Relaxed surfaces of BaIn2BiSb (Pnma)

Miller indices refer to the conventional cell with roughly a = 20.2 Å, b = 4.7 Å, c = 7.2 Å. A slab's termination, or an adsorbate's site, needn't be the most stable one. Unless it was free, the lattice is the bulk crystal's, which may come from another functional.

A (101) slab (8 Ba, 8 Bi, 16 In and 8 Sb atoms), relaxed in r2SCAN+rVV10 with the first 18 atoms held:
40
Lattice="4.6494 0 0 0 21.4681 0 0 0 28.1476" pbc="T T F"
In 3.487 2.59 11.586
In 3.487 10.34 11.71
Ba 3.487 6.635 11.805
Sb 1.162 19.621 12.243
In 3.487 21.333 12.433
Bi 3.487 15.5 12.471
Bi 1.162 3.943 12.766
Sb 1.162 9.138 12.944
Ba 1.162 12.81 13.437
Ba 3.487 18.409 14.711
Sb 3.487 0.613 15.204
Bi 3.487 5.808 15.382
In 1.162 9.886 15.714
Bi 1.162 15.718 15.676
Sb 3.487 11.597 15.905
Ba 1.162 3.116 16.343
In 1.162 20.879 16.438
In 1.162 7.161 16.562
Ba 3.487 16.063 8.19
Sb 3.487 19.515 8.193
Bi 3.487 3.468 8.61
Bi 1.162 13.316 8.819
Sb 3.487 9.363 8.963
In 1.162 7.828 9.404
Ba 1.162 0.639 9.518
In 1.162 18.537 9.611
In 1.162 4.841 9.771
In 3.487 13.001 10.603
In 1.162 15.854 10.725
In 3.487 15.365 17.423
In 1.162 18.218 17.545
In 3.487 4.91 18.376
In 3.487 12.682 18.537
Ba 3.487 9.111 18.629
In 3.487 1.922 18.744
Sb 1.162 0.387 19.185
Bi 3.487 17.903 19.328
Bi 1.162 6.282 19.537
Sb 1.162 11.704 19.954
Ba 1.162 15.156 19.957

A (001) slab (8 Ba, 8 Bi, 16 In and 8 Sb atoms), relaxed in r2SCAN+rVV10 with the first 18 atoms held:
40
Lattice="4.6494 0 0 0 20.2125 0 0 0 30.7986" pbc="T T F"
Bi 1.162 19.775 12.045
In 3.487 8.793 13.086
In 3.487 5.942 13.206
Sb 3.487 15.818 13.219
Sb 1.162 4.394 13.963
In 1.162 14.271 13.975
In 1.162 11.42 14.095
Bi 3.487 0.437 15.136
Ba 1.162 17.792 15.134
Ba 1.162 7.685 15.665
Bi 3.487 10.543 15.662
In 1.162 1.314 16.704
In 1.162 4.165 16.823
Sb 1.162 14.501 16.836
Sb 3.487 5.712 17.58
In 3.487 16.048 17.592
In 3.487 18.899 17.712
Bi 1.162 9.669 18.753
Bi 3.487 0.5 7.944
Ba 1.162 17.878 8.207
Sb 1.162 14.622 9.333
In 1.162 1.412 9.528
In 1.162 4.311 10.23
Sb 3.487 5.897 10.301
In 3.487 15.988 10.371
In 3.487 18.886 10.52
Bi 1.162 9.672 11.523
Ba 3.487 12.585 11.463
Ba 3.487 2.331 12.164
Ba 3.487 12.438 18.635
Ba 3.487 2.479 19.336
Bi 1.162 19.778 19.276
In 3.487 8.78 20.279
In 3.487 5.882 20.428
Sb 3.487 16.003 20.498
In 1.162 14.417 20.569
In 1.162 11.519 21.271
Sb 1.162 4.516 21.465
Ba 1.162 7.772 22.591
Bi 3.487 10.607 22.855

A (201) slab (8 Ba, 8 Bi, 16 In and 8 Sb atoms), relaxed in r2SCAN+rVV10 with the first 18 atoms held:
40
Lattice="4.6494 0 0 0 24.8571 0 0 0 29.0755" pbc="T T F"
Ba 1.162 7.351 11.994
Ba 3.487 0.965 12.117
Ba 1.162 20.088 12.425
Ba 3.487 13.702 12.548
Sb 1.162 16.422 12.957
In 1.162 3.813 13.101
In 3.487 9.752 13.446
Bi 1.162 23.499 13.782
Bi 1.162 11.377 14.21
In 1.162 1.565 14.858
In 3.487 7.364 15.008
Sb 3.487 19.599 15.132
Sb 1.162 5.665 15.293
In 1.162 17.9 15.417
In 3.487 23.699 15.567
Bi 3.487 13.887 16.215
Bi 3.487 1.765 16.642
In 1.162 15.512 16.979
Bi 1.162 19.28 7.747
Sb 3.487 15.559 9.039
In 1.162 21.86 8.98
In 3.487 19.36 9.551
In 1.162 14.196 9.905
Bi 3.487 9.808 10.308
Bi 3.487 22.556 10.6
In 1.162 11.419 11.089
In 3.487 17.221 11.418
Sb 3.487 4.365 11.471
In 3.487 21.365 17.351
Sb 3.487 8.85 17.505
Ba 1.162 11.49 17.755
Ba 3.487 5.312 17.921
Ba 1.162 24.168 18.073
Ba 3.487 17.918 18.442
Sb 1.162 20.873 18.991
In 1.162 7.733 19.065
In 3.487 13.797 19.341
Bi 1.162 15.485 20.048
In 3.487 11.012 20.435
Sb 1.162 9.688 21.259

A (210) slab (12 Ba, 12 Bi, 24 In and 12 Sb atoms), relaxed in r2SCAN+rVV10:
60
Lattice="7.2341 0 0 0 22.2489 0 0 0 27.4577" pbc="T T F"
In 0.354 5.336 7.75
In 3.263 16.46 7.75
Sb 7.136 1.029 8.099
Sb 3.715 12.154 8.099
Bi 5.701 7.795 8.3
Bi 5.15 18.92 8.3
In 5.807 10.615 9.026
In 5.044 21.74 9.026
Ba 2.157 9.013 9.315
Ba 1.46 20.137 9.315
Ba 5.056 3.5 9.62
Ba 5.795 14.625 9.62
Bi 2.029 5.431 10.317
Bi 1.588 16.556 10.317
Sb 3.297 0.74 10.95
In 0.421 1.059 10.896
In 6.715 6.989 10.946
Sb 0.32 11.864 10.95
In 3.196 12.183 10.896
In 4.136 18.114 10.946
In 0.553 3.622 12.166
In 3.064 14.746 12.166
Sb 3.962 9.769 12.313
Sb 6.889 20.894 12.313
In 6.837 9.474 12.411
In 4.014 20.599 12.411
Bi 5.154 5.197 12.747
Bi 5.697 16.322 12.747
Ba 2.057 7 13.622
Ba 1.56 18.125 13.622
Ba 5.177 1.646 13.835
Ba 5.674 12.771 13.835
Bi 2.08 3.449 14.711
Bi 1.537 14.573 14.711
In 3.22 10.297 15.047
In 0.397 21.421 15.047
Sb 0.345 10.002 15.145
Sb 3.272 21.126 15.145
In 6.681 5.025 15.292
In 4.17 16.149 15.292
In 0.519 1.657 16.512
Sb 3.937 7.907 16.508
In 3.098 12.782 16.512
Sb 6.914 19.031 16.508
In 6.813 7.588 16.562
In 4.038 18.712 16.562
Bi 5.205 3.215 17.141
Bi 5.646 14.34 17.141
Ba 2.178 5.146 17.838
Ba 1.439 16.27 17.838
Ba 5.774 10.758 18.143
Ba 5.077 21.883 18.143
In 2.19 9.155 18.431
In 1.427 20.28 18.431
Bi 1.533 0.851 19.158
Bi 2.084 11.976 19.158
Sb 0.098 7.617 19.359
Sb 3.519 18.741 19.359
In 6.88 3.311 19.707
In 3.971 14.435 19.707
